Relaxed crystal structures

SmTl (Pm-3m), relaxed in r2SCAN:
{"group": "Pm-3m", "cell": {"a": 3.84}, "sites": [["Sm", "1a", 0, 0, 0], ["Tl", "1b", 0.5, 0.5, 0.5]]}

SmLu (Fd-3m), relaxed in r2SCAN:
{"group": "Fd-3m", "origin": 2, "cell": {"a": 10}, "sites": [["Sm", "16c", 0, 0, 0], ["Lu", "16d", 0.5, 0.5, 0.5]]}

SmTm (Fd-3m), relaxed in r2SCAN:
{"group": "Fd-3m", "origin": 2, "cell": {"a": 10.047}, "sites": [["Sm", "16c", 0, 0, 0], ["Tm", "16d", 0.5, 0.5, 0.5]]}

SmTh (Fd-3m), relaxed in r2SCAN:
{"group": "Fd-3m", "origin": 2, "cell": {"a": 10.145}, "sites": [["Sm", "16c", 0, 0, 0], ["Th", "16d", 0.5, 0.5, 0.5]]}

SmTh (R-3m), relaxed in r2SCAN:
{"group": "R-3m", "cell": {"a": 3.598, "c": 17.515}, "sites": [["Sm", "3a", 0, 0, 0], ["Th", "3b", 0, 0, 0.5]]}

SmZn (Pm-3m), relaxed in r2SCAN:
{"group": "Pm-3m", "cell": {"a": 3.619}, "sites": [["Sm", "1a", 0, 0, 0], ["Zn", "1b", 0.5, 0.5, 0.5]]}

LiSm (Pm-3m), relaxed in r2SCAN:
{"group": "Pm-3m", "cell": {"a": 3.798}, "sites": [["Sm", "1a", 0, 0, 0], ["Li", "1b", 0.5, 0.5, 0.5]]}
